Relaxed structures: P4/mmm SrNb4O6(001) on Fm-3m Al(100)

1 cell of SrNb4O6(001) on 2 of Al(100), with [010] along [001]; the film is strained by −4.4% and −4.4% in the plane and +2.6% along its normal. The learned potential PET-MAD placed the film on the substrate, for up to three pairs of terminations. DFT then relaxed up to 6 Å on each side of the interface, with the rest of the substrate held and the rest of the film rigid, and the same atoms of each slab alone.

The interface (12 Al, 8 Nb, 12 O and 2 Sr atoms), relaxed in r2SCAN+rVV10:
34
Lattice="2.8127 2.8127 0 -2.8127 2.8127 0 0 0 40.32" pbc="T T F"
Al -1.409 4.216 6.747
Al 1.404 4.216 6.747
Al -0.002 2.811 8.776
Al 2.81 2.811 8.776
Al 1.406 1.406 10.79
Al 1.406 4.219 10.79
Al 0 2.812 12.853
Al 0 5.625 12.853
Al 1.406 4.218 14.817
Al -1.406 4.218 14.871
Al 0 2.811 16.855
Al 0 5.624 16.855
Nb 1.406 4.217 19.047
O 0.001 2.811 19.657
O 0.001 5.624 19.657
O -1.406 4.218 21.598
Nb 0.001 2.811 21.653
Nb 0.001 5.624 21.653
Nb 1.407 4.218 23.759
O 0.001 2.811 23.937
O 0.001 5.624 23.937
O -1.407 4.217 26
Nb 0 2.813 26.098
Nb 0.001 5.622 26.097
Nb 1.407 4.217 28.112
O 0 2.812 28.263
O 0 5.623 28.264
Sr -1.402 4.222 30.084
O 1.4 4.211 30.269
O -0.001 0.001 32.268
Nb -1.407 1.408 32.254
O -0.002 2.811 32.27
Sr 1.412 1.416 34.045
O 1.398 4.202 34.267

The strained slab of P4/mmm SrNb4O6(001) alone (8 Nb, 12 O and 2 Sr atoms), relaxed in r2SCAN+rVV10:
22
Lattice="2.8127 2.8127 0 -2.8127 2.8127 0 0 0 28" pbc="T T F"
O 0.003 0.004 6.657
Nb -1.403 1.411 6.734
O 0.003 2.818 6.657
Nb -2.808 2.816 8.728
Nb 0.003 2.817 8.728
O 1.41 1.411 9.007
O 0.002 0.005 10.99
Nb -1.404 1.411 10.991
O 0.002 2.818 10.99
O 1.408 1.411 13.07
Nb -2.809 2.815 13.167
Nb 0.002 2.819 13.168
Nb -1.403 1.411 15.182
O 0.003 0.003 15.334
O 0.003 2.818 15.333
Sr 1.413 1.415 17.154
O 1.403 4.217 17.339
O 0.002 0.007 19.338
Nb -1.404 1.413 19.324
O 0.001 2.817 19.34
Sr 1.415 1.421 21.115
O 1.401 4.208 21.337

The interface (12 Al, 8 Nb, 12 O and 2 Sr atoms), relaxed in r2SCAN+rVV10:
34
Lattice="2.8127 2.8127 0 -2.8127 2.8127 0 0 0 40.96" pbc="T T F"
Al -1.409 4.216 6.538
Al 1.404 4.216 6.538
Al -0.002 2.811 8.567
Al 2.81 2.811 8.567
Al 1.406 1.406 10.581
Al 1.406 4.219 10.581
Al -2.812 2.812 12.662
Al 0.001 2.811 12.662
Al -1.405 4.216 14.646
Al 1.407 4.216 14.658
Al 0.001 2.808 16.641
Al 0.001 5.622 16.641
Sr -1.405 4.202 19.699
O 1.391 4.169 19.875
O -0.01 2.773 21.849
Nb 1.398 4.181 21.771
O -0.009 5.586 21.849
Sr -1.416 4.176 23.808
O 1.395 4.177 23.808
O -0.013 2.773 25.781
O -0.01 5.585 25.779
Nb 1.396 4.177 25.936
Nb -0.011 2.774 27.947
Nb -0.01 5.582 27.947
O -1.418 4.178 28.046
O -0.011 2.771 30.121
Nb 1.396 4.177 30.122
O -0.009 5.585 30.121
O -1.415 4.177 32.092
Nb -0.01 2.772 32.368
Nb -0.006 5.581 32.368
Nb 1.398 4.183 34.336
O -0.01 2.775 34.454
O -0.007 5.589 34.454

The strained slab of P4/mmm SrNb4O6(001) alone (8 Nb, 12 O and 2 Sr atoms), relaxed in r2SCAN+rVV10:
22
Lattice="2.8127 2.8127 0 -2.8127 2.8127 0 0 0 28" pbc="T T F"
O 1.393 4.161 6.693
Sr -1.413 4.178 6.871
O -0.011 2.763 8.663
Nb 1.397 4.17 8.669
O -0.009 5.576 8.663
O 1.395 4.166 10.655
Sr -1.417 4.168 10.815
O -0.014 2.762 12.665
O -0.011 5.573 12.663
Nb 1.395 4.165 12.82
Nb -0.012 2.762 14.831
Nb -0.011 5.571 14.831
O -1.419 4.166 14.93
O -0.012 2.759 17.005
Nb 1.395 4.165 17.006
O -0.01 5.573 17.005
O -1.416 4.165 18.976
Nb -0.011 2.76 19.252
Nb -0.007 5.569 19.252
Nb 1.397 4.171 21.22
O -0.011 2.763 21.338
O -0.008 5.577 21.338
